Relaxed structures from a DFT study of Si on Hf's site paired with one Hf vacancy in HfSi (Pnma)

They can include metastable forms and reference structures, such as a clean host or a free molecule. Learned potentials proposed many of the starting structures, and made any amorphous part.

A periodic cell (Hf46Si49), relaxed in r2SCAN:
95
Lattice="6.8676 0 10.4524 6.8676 0 -10.4524 6.8676 11.3133 0" pbc="T T T"
Si 13.454 10.371 -8.569
Hf 11.512 8.486 -8.49
Hf 9.107 2.82 -7.172
Hf 9.1 6.615 -7.182
Si 7.16 0.942 -7.108
Si 14.038 8.482 -7.122
Si 10.596 4.716 -5.967
Hf 5.682 2.83 -5.88
Hf 12.532 6.587 -5.895
Si 10.6 8.503 -5.931
Hf 12.549 10.367 -5.88
Hf 8.07 4.727 -4.577
Hf 14.937 8.471 -4.577
Hf 8.051 0.942 -4.548
Si 9.985 2.858 -4.465
Si 10.017 6.601 -4.503
Si 16.853 10.34 -4.465
Si 9.92 10.434 -4.525
Hf 4.65 0.942 -3.271
Si 6.571 2.834 -3.339
Hf 11.513 4.707 -3.267
Si 6.567 6.605 -3.346
Si 13.435 6.593 -3.346
Hf 11.504 8.49 -3.278
Si 13.438 10.364 -3.339
Hf 11.466 0.942 -3.238
Hf 9.088 6.602 -1.968
Hf 15.956 6.595 -1.968
Hf 9.092 10.374 -1.952
Si 7.155 0.942 -1.873
Hf 9.088 2.828 -1.94
Si 7.158 4.72 -1.892
Si 14.013 4.692 -1.912
Si 7.145 8.505 -1.912
Si 14.026 8.477 -1.892
Hf 15.955 10.369 -1.94
Si 3.75 0.942 -0.737
Si 10.594 0.942 -0.713
Hf 12.531 2.819 -0.659
Hf 5.661 2.852 -0.68
Si 3.71 4.715 -0.734
Si 10.597 4.713 -0.729
Hf 5.66 6.598 -0.662
Hf 12.528 6.6 -0.661
Si 10.578 8.482 -0.734
Si 17.465 8.485 -0.729
Hf 12.529 10.345 -0.68
Hf 19.398 10.378 -0.659
Hf 8.093 0.942 0.649
Hf 14.958 4.694 0.643
Hf 8.091 8.504 0.643
Hf 1.206 0.942 0.656
Si 10.014 2.828 0.735
Hf 8.076 4.707 0.662
Si 10 6.595 0.721
Si 16.868 6.603 0.721
Hf 14.944 8.491 0.662
Si 16.882 10.369 0.735
Si 3.242 2.789 0.766
Si 10.109 10.408 0.766
Si 6.491 2.746 1.876
Si 13.454 2.827 1.883
Hf 4.658 4.75 1.945
Si 6.597 6.606 1.879
Si 13.465 6.592 1.879
Hf 11.526 8.448 1.945
Si 13.358 10.452 1.876
Hf 11.519 0.942 1.958
Hf 11.512 4.711 1.962
Si 4.178 0.941 2.384
Hf 9.118 2.829 3.25
Hf 15.985 10.369 3.25
Si 7.155 4.678 3.319
Si 14.039 4.715 3.33
Hf 9.1 6.583 3.27
Si 14.022 8.519 3.319
Hf 9.107 10.378 3.28
Si 7.201 0.942 3.369
Si 10.584 0.942 4.491
Hf 5.598 2.785 4.522
Si 10.6 4.695 4.521
Si 10.596 8.482 4.485
Hf 12.465 10.413 4.522
Hf 12.532 6.611 4.558
Si 3.633 0.942 4.654
Si 9.919 2.763 5.928
Hf 8.073 4.705 5.869
Si 10.017 6.596 5.949
Hf 14.941 8.493 5.869
Si 6.64 2.753 7.047
Si 13.507 10.445 7.047
Hf 11.504 4.707 7.174
Hf 11.513 8.491 7.185
Si 7.176 0.942 8.548
Hf 9.092 2.824 8.5

A periodic cell (Hf46Si49), relaxed in r2SCAN:
95
Lattice="6.8676 0 10.4524 6.8676 0 -10.4524 6.8676 11.3133 0" pbc="T T T"
Si 13.448 10.373 -8.567
Hf 11.517 8.477 -8.501
Hf 9.084 2.812 -7.178
Hf 9.099 6.598 -7.182
Si 7.141 0.94 -7.105
Si 14.032 8.477 -7.123
Si 10.586 8.491 -5.965
Hf 5.666 2.834 -5.884
Si 10.69 4.649 -5.95
Hf 12.526 6.6 -5.898
Hf 12.528 10.363 -5.883
Hf 8.05 0.944 -4.559
Hf 8.059 4.722 -4.58
Hf 14.934 8.473 -4.575
Si 10.012 2.856 -4.482
Si 10.008 6.586 -4.535
Si 10.003 10.375 -4.503
Si 16.855 10.367 -4.498
Si 13.436 6.592 -3.358
Hf 4.626 0.945 -3.268
Hf 11.489 0.947 -3.25
Si 6.563 2.831 -3.342
Hf 11.499 4.72 -3.263
Si 6.571 6.605 -3.35
Hf 11.498 8.477 -3.277
Si 13.432 10.371 -3.337
Hf 9.084 2.83 -1.958
Hf 9.099 6.59 -1.979
Hf 15.955 6.604 -1.974
Hf 9.092 10.393 -1.955
Hf 15.956 10.375 -1.955
Si 7.156 0.946 -1.869
Si 7.16 4.72 -1.893
Si 14.029 4.701 -1.892
Si 7.167 8.493 -1.896
Si 14.022 8.48 -1.894
Si 10.593 0.947 -0.723
Si 3.753 0.955 -0.715
Hf 5.668 2.858 -0.675
Si 3.712 4.723 -0.736
Si 10.595 4.706 -0.734
Hf 5.665 6.602 -0.656
Hf 12.528 6.597 -0.666
Si 10.581 8.48 -0.734
Si 17.464 8.49 -0.736
Hf 12.534 10.352 -0.661
Hf 19.406 10.377 -0.665
Hf 12.547 2.828 -0.649
Hf 1.219 0.945 0.671
Hf 8.1 0.95 0.655
Si 10.009 2.829 0.728
Hf 8.084 4.704 0.654
Hf 14.963 4.696 0.651
Si 9.998 6.593 0.713
Si 16.867 6.606 0.718
Hf 8.098 8.512 0.653
Hf 14.945 8.485 0.655
Si 16.875 10.367 0.729
Si 3.229 2.807 0.767
Si 10.119 10.41 0.787
Si 6.476 2.772 1.892
Si 13.453 2.826 1.891
Hf 11.509 4.711 1.949
Hf 4.647 4.761 1.927
Si 6.614 6.588 1.894
Si 13.465 6.586 1.876
Hf 11.524 8.44 1.942
Si 13.374 10.435 1.901
Hf 11.506 0.943 1.95
Si 4.098 0.937 2.316
Hf 9.117 2.821 3.256
Si 14.035 4.715 3.332
Hf 9.088 6.578 3.257
Si 14.028 8.502 3.304
Hf 9.078 10.371 3.295
Hf 15.96 10.386 3.255
Si 7.062 1.008 3.363
Si 7.06 4.609 3.364
Si 10.605 0.94 4.491
Si 10.595 4.712 4.491
Si 10.583 8.476 4.476
Hf 12.489 10.373 4.542
Si 3.742 0.989 4.622
Hf 12.529 6.605 4.557
Hf 8.08 0.954 5.864
Si 10.008 2.829 5.944
Hf 8.092 4.711 5.877
Si 10.011 6.603 5.944
Hf 14.935 8.498 5.866
Si 6.559 2.831 7.07
Si 13.436 10.386 7.086
Hf 11.501 4.721 7.178
Hf 11.507 8.497 7.171
Hf 9.092 2.824 8.501
Si 7.16 0.961 8.566

A periodic cell (Hf46Si49), relaxed in r2SCAN:
95
Lattice="6.8676 0 10.4524 6.8676 0 -10.4524 6.8676 11.3133 0" pbc="T T T"
Si 13.446 10.37 -8.564
Hf 11.521 8.476 -8.489
Hf 9.12 2.811 -7.17
Hf 9.1 6.6 -7.182
Si 7.163 0.944 -7.115
Si 14.024 8.474 -7.142
Si 10.6 4.717 -5.959
Si 10.599 8.492 -5.957
Hf 5.668 2.833 -5.885
Hf 12.53 6.592 -5.892
Hf 12.543 10.368 -5.88
Hf 8.058 4.723 -4.584
Hf 14.935 8.479 -4.586
Hf 8.06 0.95 -4.544
Si 9.993 2.862 -4.456
Si 10.008 6.601 -4.502
Si 16.861 10.343 -4.457
Si 10.006 10.374 -4.5
Hf 4.639 0.947 -3.265
Si 6.571 2.847 -3.33
Hf 11.514 4.724 -3.262
Si 6.574 6.584 -3.348
Si 13.445 6.6 -3.348
Hf 11.501 8.481 -3.262
Si 13.441 10.373 -3.333
Hf 11.485 0.951 -3.226
Hf 9.094 2.824 -1.952
Hf 9.1 6.598 -1.977
Hf 15.97 6.606 -1.963
Hf 9.087 10.363 -1.966
Si 14.041 4.716 -1.891
Si 7.163 8.476 -1.881
Si 14.031 8.48 -1.89
Hf 15.956 10.382 -1.933
Si 7.157 0.95 -1.849
Si 7.174 4.716 -1.837
Si 3.73 0.937 -0.727
Si 10.592 0.963 -0.679
Hf 5.643 2.845 -0.657
Hf 12.548 2.831 -0.656
Si 3.706 4.706 -0.714
Si 10.567 4.712 -0.726
Hf 5.633 6.593 -0.669
Hf 12.538 6.598 -0.658
Si 10.574 8.472 -0.7
Si 17.462 8.491 -0.722
Hf 12.528 10.348 -0.678
Hf 19.404 10.37 -0.658
Hf 1.192 0.937 0.639
Hf 8.108 0.928 0.668
Si 9.914 2.898 0.72
Hf 14.953 4.698 0.651
Si 9.91 6.531 0.697
Si 16.867 6.607 0.721
Hf 8.096 8.505 0.652
Hf 14.947 8.486 0.659
Si 16.891 10.365 0.741
Si 3.209 2.773 0.761
Si 10.122 10.428 0.773
Si 6.668 6.532 1.819
Si 13.453 2.825 1.882
Si 6.62 2.863 1.861
Si 13.464 6.59 1.875
Hf 11.514 8.433 1.932
Si 13.339 10.426 1.877
Hf 11.514 0.952 1.95
Hf 4.622 4.748 1.957
Hf 11.532 4.713 1.956
Si 4.421 1.026 2.471
Si 7.144 0.956 3.316
Hf 9.101 2.816 3.279
Si 7.183 4.707 3.302
Si 14.039 4.709 3.325
Hf 9.103 6.612 3.275
Si 14.017 8.503 3.307
Hf 9.122 10.396 3.27
Hf 15.962 10.379 3.265
Si 10.61 0.942 4.492
Si 10.601 4.712 4.481
Si 10.598 8.486 4.48
Hf 12.498 10.396 4.546
Hf 5.633 2.82 4.554
Hf 12.531 6.603 4.556
Si 3.663 0.945 4.671
Hf 8.065 0.943 5.861
Si 10.006 2.828 5.946
Hf 8.067 4.709 5.87
Si 10.01 6.596 5.946
Hf 14.932 8.49 5.872
Si 6.568 2.829 7.101
Si 13.432 10.371 7.101
Hf 11.5 4.713 7.177
Hf 11.513 8.474 7.187
Hf 9.093 2.821 8.481
Si 7.164 0.943 8.556

A periodic cell (Hf46Si49), relaxed in r2SCAN:
95
Lattice="6.8676 0 10.4524 6.8676 0 -10.4524 6.8676 11.3133 0" pbc="T T T"
Si 13.546 10.432 -8.608
Hf 11.529 8.501 -8.49
Hf 9.089 2.854 -7.175
Hf 9.097 6.601 -7.188
Si 7.174 0.949 -7.111
Si 14.012 8.493 -7.117
Hf 5.659 2.83 -5.871
Si 10.588 4.721 -5.949
Hf 12.532 6.598 -5.88
Si 10.598 8.493 -5.949
Hf 12.529 10.383 -5.866
Hf 8.071 0.957 -4.567
Hf 8.073 4.713 -4.567
Hf 14.938 8.492 -4.568
Si 10.001 2.838 -4.503
Si 10.006 6.61 -4.493
Si 10 10.38 -4.482
Si 16.872 10.373 -4.504
Hf 4.634 0.939 -3.265
Hf 11.491 0.951 -3.292
Si 6.551 2.833 -3.317
Hf 11.502 4.731 -3.263
Si 6.594 6.585 -3.311
Si 13.445 6.611 -3.332
Hf 11.508 8.505 -3.253
Si 13.459 10.396 -3.317
Hf 9.122 2.835 -1.963
Hf 9.096 6.602 -1.954
Hf 15.967 10.384 -1.964
Si 14.033 4.726 -1.871
Hf 15.971 6.596 -1.938
Si 7.175 8.491 -1.871
Si 14.039 8.497 -1.881
Hf 9.066 10.415 -1.923
Si 7.099 1.019 -1.832
Si 7.089 4.648 -1.828
Si 10.6 0.947 -0.725
Si 3.853 1.029 -0.703
Hf 12.551 2.817 -0.668
Si 3.81 4.64 -0.669
Si 10.609 4.72 -0.718
Hf 5.663 6.609 -0.654
Hf 12.533 6.61 -0.652
Si 10.579 8.51 -0.7
Si 17.472 8.5 -0.721
Hf 12.528 10.381 -0.655
Hf 19.43 10.409 -0.66
Si 0.949 0.998 0.143
Hf 8.101 0.956 0.667
Si 3.084 2.792 0.728
Si 10.024 2.834 0.724
Hf 8.108 4.721 0.67
Hf 14.937 4.751 0.671
Si 10.036 6.598 0.732
Si 16.898 6.6 0.709
Hf 8.089 8.447 0.674
Hf 14.952 8.497 0.66
Si 9.926 10.45 0.7
Si 16.892 10.377 0.727
Si 6.558 2.844 1.831
Si 13.521 2.784 1.849
Si 6.567 6.594 1.885
Si 13.434 6.614 1.897
Si 13.447 10.383 1.868
Hf 4.661 0.942 1.97
Hf 11.493 0.946 1.976
Hf 4.636 4.724 1.973
Hf 11.521 4.707 1.967
Hf 11.511 8.504 1.952
Si 7.157 0.967 3.325
Hf 9.104 2.834 3.279
Si 7.162 4.702 3.341
Si 14.012 4.717 3.34
Hf 9.09 6.604 3.268
Si 14.032 8.499 3.34
Hf 9.104 10.361 3.277
Hf 15.967 10.385 3.266
Si 3.721 0.953 4.477
Si 10.598 0.953 4.511
Si 10.599 4.719 4.51
Si 10.594 8.485 4.501
Hf 12.522 10.38 4.55
Hf 5.66 2.837 4.56
Hf 12.537 6.609 4.586
Hf 8.062 0.952 5.859
Hf 8.078 4.728 5.892
Hf 14.942 8.484 5.886
Si 9.998 2.833 5.985
Si 10.012 6.603 5.966
Si 6.557 2.865 7.08
Si 13.428 10.348 7.077
Hf 11.503 4.718 7.194
Hf 11.511 8.475 7.193
Si 7.087 0.95 8.397
Hf 9.047 2.809 8.523

A periodic cell (Hf46Si49), relaxed in r2SCAN:
95
Lattice="6.8676 0 10.4524 6.8676 0 -10.4524 6.8676 11.3133 0" pbc="T T T"
Si 13.532 10.3 -8.622
Hf 11.496 8.486 -8.492
Hf 9.104 2.8 -7.176
Hf 9.104 6.602 -7.187
Si 7.136 0.923 -7.131
Si 14.057 8.485 -7.137
Si 10.598 4.709 -5.967
Si 10.601 8.487 -5.959
Hf 5.671 2.834 -5.881
Hf 12.527 6.599 -5.891
Hf 12.534 10.358 -5.881
Hf 8.051 0.943 -4.556
Hf 8.067 4.728 -4.575
Hf 14.932 8.477 -4.578
Si 9.986 2.851 -4.459
Si 10.009 6.605 -4.507
Si 16.855 10.342 -4.469
Si 10.01 10.371 -4.501
Si 6.577 6.62 -3.353
Hf 4.628 0.943 -3.26
Si 6.57 2.836 -3.334
Hf 11.502 4.722 -3.264
Si 13.441 6.597 -3.349
Hf 11.509 8.482 -3.265
Si 13.436 10.369 -3.335
Hf 11.495 0.937 -3.235
Hf 9.101 6.589 -1.983
Hf 15.969 6.601 -1.969
Hf 9.099 10.386 -1.976
Si 7.157 0.944 -1.865
Hf 9.087 2.839 -1.937
Si 7.162 4.727 -1.879
Si 14.033 4.714 -1.894
Si 14.036 8.48 -1.891
Hf 15.957 10.375 -1.943
Si 7.184 8.486 -1.849
Si 3.746 0.934 -0.689
Si 10.591 0.945 -0.709
Hf 12.537 2.823 -0.662
Hf 5.664 2.86 -0.673
Si 3.707 4.713 -0.726
Si 10.595 4.729 -0.7
Hf 5.639 6.601 -0.672
Hf 12.535 6.608 -0.659
Si 10.543 8.482 -0.731
Si 17.462 8.49 -0.724
Hf 12.538 10.342 -0.669
Hf 19.386 10.371 -0.668
Hf 14.96 4.7 0.648
Hf 8.102 0.945 0.659
Hf 1.207 0.95 0.65
Si 10.021 2.831 0.738
Hf 8.083 4.708 0.661
Si 16.866 6.607 0.714
Si 9.904 6.663 0.703
Hf 14.943 8.49 0.658
Si 10.019 10.353 0.727
Si 16.879 10.371 0.734
Si 3.24 2.793 0.77
Si 6.673 6.68 1.825
Si 6.487 2.777 1.885
Si 13.446 2.826 1.884
Hf 11.515 4.721 1.949
Hf 4.656 4.767 1.946
Si 13.464 6.589 1.873
Hf 11.534 8.445 1.941
Si 13.358 10.434 1.878
Hf 11.519 0.933 1.96
Si 4.246 0.926 2.396
Si 7.172 0.944 3.327
Hf 9.102 2.834 3.263
Si 7.137 4.713 3.292
Si 14.038 4.711 3.327
Hf 9.1 6.586 3.275
Si 14.023 8.507 3.301
Hf 9.115 10.397 3.278
Hf 15.978 10.372 3.266
Si 10.614 0.946 4.494
Hf 5.625 2.797 4.534
Si 10.6 4.713 4.491
Si 10.598 8.485 4.469
Hf 12.493 10.398 4.534
Hf 12.531 6.608 4.551
Si 3.652 0.944 4.657
Hf 8.07 0.941 5.868
Hf 8.065 4.707 5.861
Si 10.008 6.601 5.943
Hf 14.926 8.495 5.855
Si 10.008 2.83 5.95
Si 6.564 2.822 7.097
Si 13.436 10.359 7.093
Hf 11.509 4.722 7.186
Hf 11.508 8.481 7.17
Hf 9.093 2.813 8.491
Si 7.166 0.935 8.569

A periodic cell (Hf46Si49), relaxed in r2SCAN:
95
Lattice="6.8676 0 10.4524 6.8676 0 -10.4524 6.8676 11.3133 0" pbc="T T T"
Si 8.16 1.854 -9.99
Si 13.519 10.436 -8.62
Hf 11.517 8.502 -8.49
Hf 9.044 2.789 -7.225
Hf 9.074 6.589 -7.179
Si 14.007 8.475 -7.153
Si 7.136 0.9 -7.097
Si 10.607 4.693 -6.027
Si 10.592 8.466 -5.961
Hf 5.668 2.812 -5.873
Hf 12.531 6.588 -5.872
Hf 12.514 10.351 -5.87
Hf 8.071 0.938 -4.573
Hf 8.071 4.706 -4.567
Hf 14.936 8.484 -4.585
Si 10.01 2.834 -4.517
Si 10.011 6.57 -4.502
Si 10.005 10.367 -4.497
Si 16.882 10.375 -4.504
Hf 11.521 0.947 -3.278
Si 6.575 2.826 -3.337
Hf 11.5 4.704 -3.266
Si 6.583 6.599 -3.34
Si 13.438 6.6 -3.35
Hf 11.495 8.481 -3.266
Si 13.438 10.37 -3.341
Hf 4.633 0.941 -3.25
Hf 9.107 2.826 -1.956
Hf 9.103 6.6 -1.952
Hf 15.96 6.602 -1.96
Hf 9.109 10.356 -1.973
Hf 15.974 10.372 -1.963
Si 7.172 0.942 -1.88
Si 7.172 4.712 -1.873
Si 14.028 4.727 -1.899
Si 7.172 8.488 -1.88
Si 14.028 8.492 -1.891
Si 10.607 0.943 -0.715
Si 3.704 0.951 -0.701
Hf 5.661 2.816 -0.669
Si 10.607 4.709 -0.718
Si 3.766 4.754 -0.728
Hf 5.678 6.625 -0.668
Hf 12.534 6.597 -0.661
Si 10.596 8.5 -0.697
Si 17.448 8.472 -0.713
Hf 12.538 10.376 -0.654
Hf 19.379 10.354 -0.67
Hf 12.574 2.822 -0.636
Hf 14.934 4.769 0.645
Hf 14.95 8.473 0.641
Hf 8.075 0.956 0.663
Si 10.01 2.83 0.733
Hf 8.098 4.72 0.653
Si 10.017 6.606 0.728
Hf 8.076 8.47 0.666
Si 9.905 10.436 0.716
Si 16.868 10.366 0.72
Si 16.974 6.552 0.781
Si 3.374 3.052 0.869
Si 13.407 2.824 1.913
Si 6.489 2.897 1.898
Si 6.479 6.541 1.906
Si 13.429 6.62 1.889
Si 13.462 10.368 1.876
Hf 4.676 0.924 1.952
Hf 11.474 0.926 1.978
Hf 11.504 4.726 1.96
Hf 11.506 8.502 1.952
Si 7.166 0.96 3.306
Hf 9.111 2.832 3.272
Si 7.133 4.713 3.335
Si 14.019 4.717 3.331
Hf 9.101 6.6 3.265
Si 14.033 8.488 3.335
Hf 9.091 10.351 3.287
Hf 15.969 10.368 3.273
Si 3.731 0.945 4.469
Si 10.594 0.941 4.512
Si 10.608 4.716 4.502
Si 10.596 8.484 4.499
Hf 5.678 2.82 4.584
Hf 12.536 6.606 4.571
Hf 12.531 10.377 4.551
Hf 8.062 0.949 5.876
Hf 8.077 4.713 5.874
Hf 14.95 8.475 5.874
Si 10.009 2.829 5.96
Si 10.008 6.602 5.953
Si 6.591 2.823 7.124
Si 13.441 10.367 7.085
Hf 11.511 4.716 7.18
Hf 11.509 8.486 7.192
Hf 9.106 2.856 8.517
Si 7.187 0.899 8.584

A periodic cell (Hf46Si49), relaxed in r2SCAN:
95
Lattice="6.8676 0 10.4524 6.8676 0 -10.4524 6.8676 11.3133 0" pbc="T T T"
Si 7.539 0.956 -10.158
Si 13.536 10.4 -8.609
Hf 11.536 8.511 -8.493
Hf 9.107 2.854 -7.181
Hf 9.101 6.609 -7.176
Si 7.193 0.939 -7.127
Si 14.02 8.483 -7.107
Si 10.602 8.505 -5.95
Hf 5.665 2.814 -5.888
Si 10.595 4.727 -5.949
Hf 12.528 6.603 -5.868
Hf 12.533 10.382 -5.891
Hf 8.066 0.948 -4.575
Hf 8.071 4.73 -4.565
Hf 14.941 8.485 -4.568
Si 10.005 2.835 -4.505
Si 10.008 6.615 -4.484
Si 9.999 10.376 -4.459
Si 16.871 10.375 -4.501
Hf 4.653 0.94 -3.254
Hf 11.491 0.95 -3.283
Si 6.576 2.832 -3.339
Hf 11.507 4.733 -3.267
Si 6.581 6.621 -3.307
Si 13.451 6.603 -3.334
Hf 11.532 8.496 -3.267
Si 13.448 10.378 -3.334
Hf 9.101 2.844 -1.96
Hf 15.974 10.372 -1.959
Si 7.178 0.953 -1.881
Si 7.159 4.716 -1.878
Si 14.023 4.73 -1.866
Hf 9.098 6.607 -1.944
Hf 15.97 6.601 -1.947
Si 14.035 8.495 -1.881
Si 7.263 8.557 -1.893
Si 3.635 0.886 -0.752
Si 10.501 8.598 -0.753
Si 10.581 0.953 -0.737
Hf 12.518 2.835 -0.685
Si 3.733 4.705 -0.694
Si 10.605 4.729 -0.719
Hf 5.672 6.609 -0.66
Si 17.476 8.491 -0.722
Hf 19.393 10.394 -0.664
Hf 5.665 2.821 -0.644
Hf 12.528 6.628 -0.647
Hf 12.557 10.385 -0.646
Hf 8.079 0.95 0.66
Si 3.079 2.772 0.709
Si 10.021 2.834 0.725
Hf 8.09 4.729 0.659
Hf 14.964 4.766 0.668
Si 10.054 6.619 0.716
Si 16.905 6.62 0.734
Hf 8.087 8.446 0.683
Hf 14.95 8.495 0.661
Si 9.916 10.435 0.717
Si 16.893 10.381 0.72
Si 13.559 2.797 1.823
Hf 11.527 0.949 1.94
Si 6.58 2.84 1.881
Si 6.573 6.601 1.892
Si 13.438 6.613 1.897
Si 13.449 10.377 1.882
Hf 4.673 0.943 1.955
Hf 4.65 4.722 1.955
Hf 11.539 4.695 1.957
Hf 11.524 8.502 1.956
Si 7.166 0.946 3.333
Hf 9.111 2.83 3.275
Si 7.169 4.717 3.346
Si 14.021 4.726 3.344
Hf 9.106 6.605 3.266
Si 14.035 8.501 3.344
Hf 9.108 10.349 3.285
Hf 15.987 10.379 3.259
Si 3.729 0.947 4.479
Si 10.601 0.932 4.497
Si 10.607 4.713 4.506
Si 10.6 8.486 4.503
Hf 5.662 2.832 4.566
Hf 12.539 6.616 4.589
Hf 12.524 10.377 4.568
Hf 8.062 0.947 5.86
Hf 8.08 4.71 5.892
Hf 14.939 8.486 5.873
Si 10.009 2.821 5.976
Si 10.011 6.602 5.96
Si 6.56 2.84 7.108
Si 13.453 10.351 7.093
Hf 11.508 4.708 7.196
Hf 11.499 8.485 7.19
Si 7.184 0.904 8.44
Hf 9.062 2.833 8.52

A periodic cell (Hf46Si49), relaxed in r2SCAN:
95
Lattice="6.8676 0 10.4524 6.8676 0 -10.4524 6.8676 11.3133 0" pbc="T T T"
Si 13.53 10.421 -8.605
Hf 11.532 8.508 -8.502
Hf 9.094 2.853 -7.175
Hf 9.095 6.615 -7.173
Si 7.076 0.88 -7.05
Si 13.938 8.565 -7.073
Si 10.589 4.727 -5.956
Hf 5.655 2.824 -5.883
Hf 12.527 6.602 -5.88
Si 10.69 8.558 -5.925
Hf 8.087 0.95 -4.566
Hf 8.073 4.72 -4.569
Hf 14.955 8.501 -4.567
Si 10.008 2.844 -4.509
Si 10.011 6.628 -4.521
Si 10.026 10.381 -4.478
Si 16.874 10.376 -4.513
Si 13.424 10.383 -3.383
Hf 11.484 0.953 -3.29
Si 6.572 2.826 -3.349
Hf 11.503 4.742 -3.266
Si 6.572 6.603 -3.336
Si 13.444 6.618 -3.346
Hf 4.63 0.953 -3.234
Hf 11.499 8.498 -3.24
Hf 9.101 2.833 -1.966
Hf 9.108 6.614 -1.957
Hf 15.964 6.605 -1.953
Hf 15.973 10.374 -1.953
Si 7.176 0.934 -1.88
Si 7.167 4.715 -1.885
Si 14.032 4.724 -1.87
Si 7.164 8.487 -1.875
Si 14.034 8.511 -1.881
Hf 9.056 10.403 -1.934
Si 3.74 0.948 -0.714
Si 10.591 0.947 -0.727
Hf 5.675 2.831 -0.657
Hf 12.552 2.813 -0.655
Si 3.721 4.703 -0.698
Si 10.607 4.715 -0.721
Hf 12.537 6.612 -0.657
Si 10.589 8.514 -0.701
Si 17.47 8.495 -0.718
Hf 19.41 10.387 -0.675
Hf 5.67 6.604 -0.649
Hf 12.55 10.38 -0.645
Si 0.838 0.875 0.202
Hf 8.084 0.949 0.665
Si 3.059 2.785 0.73
Si 10.022 2.833 0.731
Hf 8.083 4.721 0.658
Hf 14.954 4.763 0.675
Si 10.034 6.591 0.734
Si 16.901 6.621 0.74
Hf 8.093 8.456 0.666
Hf 14.953 8.495 0.666
Si 9.928 10.433 0.724
Si 16.885 10.38 0.744
Si 6.582 2.839 1.88
Si 13.573 2.758 1.858
Si 6.588 6.618 1.911
Si 13.438 6.613 1.898
Si 13.447 10.376 1.886
Hf 4.667 0.952 1.952
Hf 11.499 0.958 1.959
Hf 4.652 4.727 1.955
Hf 11.536 4.694 1.965
Hf 11.511 8.492 1.951
Si 7.161 0.952 3.33
Hf 9.108 2.825 3.279
Si 7.172 4.718 3.34
Si 14.019 4.72 3.336
Hf 9.089 6.621 3.263
Si 14.031 8.495 3.344
Hf 9.116 10.359 3.27
Hf 15.955 10.381 3.271
Si 10.687 0.88 4.532
Si 3.724 0.953 4.476
Si 10.59 4.72 4.503
Si 10.595 8.486 4.5
Hf 5.651 2.835 4.554
Hf 12.528 6.61 4.577
Hf 12.523 10.378 4.553
Hf 8.046 0.944 5.859
Si 10.002 2.812 5.944
Hf 8.077 4.727 5.889
Hf 14.931 8.49 5.884
Si 10.008 6.602 5.955
Si 6.552 2.863 7.078
Si 13.412 10.348 7.076
Hf 11.5 4.701 7.194
Hf 11.496 8.477 7.189
Si 7.078 0.948 8.411
Hf 9.065 2.802 8.521

A periodic cell (Hf46Si49), relaxed in r2SCAN:
95
Lattice="6.8676 0 10.4524 6.8676 0 -10.4524 6.8676 11.3133 0" pbc="T T T"
Si 13.419 10.373 -8.578
Hf 11.479 8.486 -8.504
Hf 9.065 2.84 -7.197
Hf 9.074 6.604 -7.189
Si 7.15 0.949 -7.119
Si 14.015 8.492 -7.134
Hf 5.623 2.825 -5.898
Si 10.663 4.664 -5.944
Hf 12.499 6.62 -5.901
Si 10.561 8.511 -5.946
Hf 12.524 10.371 -5.901
Hf 8.045 0.961 -4.586
Hf 8.04 4.716 -4.583
Hf 14.92 8.492 -4.587
Si 10.022 2.841 -4.513
Si 9.983 6.598 -4.542
Si 9.885 10.439 -4.541
Si 16.855 10.392 -4.549
Si 6.533 2.837 -3.362
Si 6.539 6.607 -3.355
Si 13.395 6.627 -3.354
Si 13.423 10.379 -3.367
Hf 4.633 0.928 -3.281
Hf 11.455 0.934 -3.266
Hf 11.462 4.748 -3.262
Hf 11.474 8.506 -3.296
Hf 9.07 2.836 -1.981
Hf 9.065 6.611 -1.981
Hf 15.933 6.607 -1.975
Hf 9.069 10.368 -1.966
Hf 15.949 10.383 -1.98
Si 7.137 0.951 -1.907
Si 7.133 4.719 -1.904
Si 13.998 4.736 -1.889
Si 7.115 8.508 -1.919
Si 14.005 8.498 -1.906
Si 3.703 0.954 -0.756
Si 10.572 0.951 -0.747
Hf 5.643 2.836 -0.671
Hf 12.518 2.822 -0.654
Si 3.691 4.708 -0.743
Si 10.571 4.724 -0.741
Hf 5.639 6.598 -0.668
Hf 12.501 6.616 -0.668
Si 10.563 8.495 -0.747
Si 17.439 8.485 -0.742
Hf 12.498 10.375 -0.69
Hf 19.366 10.378 -0.666
Hf 1.177 0.946 0.648
Hf 8.045 0.96 0.645
Hf 8.05 4.711 0.642
Hf 8.044 8.492 0.633
Hf 14.919 8.48 0.636
Si 3.116 2.826 0.724
Si 9.987 2.833 0.699
Hf 14.916 4.716 0.65
Si 9.976 6.609 0.711
Si 16.853 6.598 0.716
Si 9.986 10.38 0.711
Si 16.848 10.375 0.708
Si 13.42 10.362 1.838
Hf 4.628 0.939 1.938
Hf 11.489 0.947 1.939
Si 6.525 2.835 1.891
Si 13.419 2.833 1.885
Hf 4.612 4.724 1.94
Hf 11.48 4.721 1.945
Si 6.563 6.594 1.881
Si 13.42 6.604 1.874
Hf 11.485 8.491 1.943
Hf 9.099 2.852 3.237
Hf 9.066 6.586 3.248
Hf 15.931 10.361 3.223
Si 7.092 0.939 3.318
Si 14.004 4.718 3.336
Si 14.011 8.486 3.328
Hf 9.08 10.382 3.256
Si 7.053 4.674 3.364
Si 10.565 0.913 4.464
Si 3.799 1.012 4.504
Si 10.565 4.72 4.5
Si 10.563 8.489 4.474
Hf 12.49 10.361 4.533
Hf 12.5 6.606 4.555
Si 7.661 2.083 5.351
Si 9.959 2.778 5.941
Hf 8.062 4.78 5.891
Si 10 6.627 5.939
Hf 14.913 8.486 5.868
Si 13.489 10.452 7.039
Si 6.494 2.877 7.119
Hf 11.468 4.724 7.167
Hf 11.488 8.514 7.172
Si 7.148 0.938 8.547
Hf 9.052 2.83 8.482
